Relaxed structures: ZnO/Mg0.1875Zn0.8125O on ZnO(0001)

Each layer is strained to the substrate's lattice, and an alloy is one quasirandom cell.

A superlattice of the two layers (Mg4O48Zn44), relaxed in r2SCAN:
96
Lattice="6.456 0 0 -3.228 5.5911 0 0 0 31.2351" pbc="T T T"
O 0 1.865 0.656
O 3.228 1.867 0.658
O -1.615 4.66 0.656
O 1.615 4.66 0.656
Zn 1.614 0.933 1.284
Zn 4.842 0.933 1.284
Zn 0 3.729 1.283
Zn 3.228 3.73 1.287
O 1.614 0.933 3.26
O 4.842 0.933 3.26
O 0 3.729 3.259
O 3.228 3.729 3.262
Zn 0 1.865 3.889
Zn 3.228 1.865 3.889
Zn -1.613 4.661 3.889
Zn 1.614 4.661 3.889
O 0 1.866 5.866
O 3.228 1.866 5.866
O -1.614 4.662 5.866
O 1.614 4.662 5.866
Zn 1.614 0.935 6.496
Zn 4.842 0.935 6.496
Zn 0 3.73 6.496
Zn 3.228 3.73 6.496
O 1.615 0.936 8.474
O 4.842 0.936 8.474
O 0 3.733 8.474
O 3.228 3.732 8.473
Zn 0 1.869 9.104
Zn 3.228 1.87 9.106
Zn -1.614 4.664 9.106
Zn 1.615 4.664 9.106
O 0 1.871 11.082
O 3.228 1.872 11.085
O -1.615 4.665 11.085
O 1.615 4.665 11.085
Zn 1.614 0.939 11.715
Zn 4.842 0.939 11.715
Zn 0 3.734 11.717
Zn 3.228 3.734 11.725
O 1.613 0.937 13.694
O 4.843 0.937 13.694
O 0 3.731 13.697
O 3.228 3.733 13.708
Zn 0 1.867 14.332
Zn 3.228 1.861 14.331
Zn -1.608 4.668 14.332
Zn 1.608 4.668 14.332
O 0 1.863 16.311
O 3.228 1.88 16.308
O -1.625 4.656 16.311
O 1.625 4.656 16.311
Zn 1.625 0.93 16.933
Zn 4.831 0.93 16.933
Zn 0 3.738 16.926
Mg 3.228 3.73 16.926
O 1.618 0.92 18.913
O 4.838 0.92 18.913
O 0 3.714 18.908
O 3.228 3.712 18.886
Zn 0 1.849 19.539
Zn -1.62 4.641 19.534
Zn 1.62 4.641 19.534
Zn 3.228 1.86 19.555
O 0 1.848 21.517
O 3.228 1.853 21.529
O -1.617 4.641 21.509
O 1.617 4.641 21.509
Zn 1.612 0.908 22.143
Zn 4.843 0.908 22.143
Zn 0 3.716 22.14
Zn 3.228 3.72 22.16
O 1.612 0.942 24.115
O 4.844 0.942 24.115
O 0 3.71 24.113
O 3.228 3.71 24.132
Mg 3.228 1.844 24.716
Mg 0 1.852 24.719
Zn -1.608 4.67 24.725
Zn 1.608 4.67 24.725
O 0 1.867 26.677
O 3.228 1.886 26.673
O -1.624 4.661 26.703
O 1.624 4.661 26.703
Zn 1.625 0.943 27.315
Zn 4.831 0.943 27.315
Zn 0 3.735 27.313
Mg 3.228 3.732 27.313
O 1.616 0.934 29.29
O 4.84 0.934 29.29
O 0 3.728 29.291
O 3.228 3.729 29.268
Zn 0 1.863 29.915
Zn 3.228 1.873 29.92
Zn -1.619 4.657 29.916
Zn 1.619 4.657 29.916
